Tetragonal Li2AgSO4F from first principles

This crystal was built from Ag3SO4F (P-43m; itself a constructed crystal) by replacing 66.7% of the Ag by Li in an ordered pattern.

We optimised the atoms and lattice with plane-wave HSE06, keeping the symmetry. For comparison we relaxed it with r2SCAN, the hybrid HSE03+SOC and the machine-learned potential SevenNet-l3i5.

Computing times, on virtual CPUs of a shared AMD EPYC server
Method | k-points | One run
HSE06 | 5×5×5 | 49 s on 2 CPUs
r2SCAN | 5×5×5 | 20 s on 1 CPU
HSE03+SOC | 4×4×4 | 2.5 min on 2 CPUs
SevenNet-l3i5 | n/a | under 1 s on 1 CPU
One run is the wall time to compute the 9-atom cell from scratch, at fixed geometry with those k-points, plus any analysis of its bands, orbitals and charges, which differs between methods. Semilocal runs correct the energies, forces and stresses of HSE03+SOC for a coarse k-mesh, and a single run's time leaves them out.

A machine-learned potential finds that this structure, once disturbed, distorts and gains at least 68 meV per atom. The formation energy's elemental references include the S8 molecule. HSE03 is the screened hybrid HSE with about the range that was first printed for it, which is shorter than HSE06's.

The crystal is tetragonal (P-42m). Its primitive cell in POSCAR format:
Li2AgSO4F
1.0
3.4112 0 3.4112
3.2898 0 -3.2898
0 4.8242 0
O F S Li Ag
4 1 1 2 1
Direct
0.1728 0.1913 0.1728
0.1728 0.8087 0.8272
0.8272 0.8087 0.1728
0.8272 0.1913 0.8272
0.5 0.5 0.5
0 0 0
0 0.5 0.5
0.5 0.5 0
0.5 0 0.5

Li has 2 F at 2.41 and 4 O at 2.29 Å; Ag has 2 F at 2.33 and 4 O at 2.40 Å; S has 4 O at 1.48 Å.

Property | HSE06 | r2SCAN | HSE03+SOC | SevenNet-l3i5
Band gap (eV) | 3.89 | 2.53 | 3.59 | n/a
Formation energy (eV/atom) | −1.678 | −1.751 | n/a | −1.621
Volume per atom (Å³) | 12.03 | 11.82 | 12.04 | 12.28
Harmonic-mean electron mass (m_e) | n/a | 0.539 | 0.548 | n/a
Harmonic-mean hole mass (m_e) | n/a | 1.40 | 1.33 | n/a

In HSE06 the gap is indirect.

At 0 K, HSE06 finds it unstable, with imaginary vibration at the zone centre (down to 233i cm⁻¹).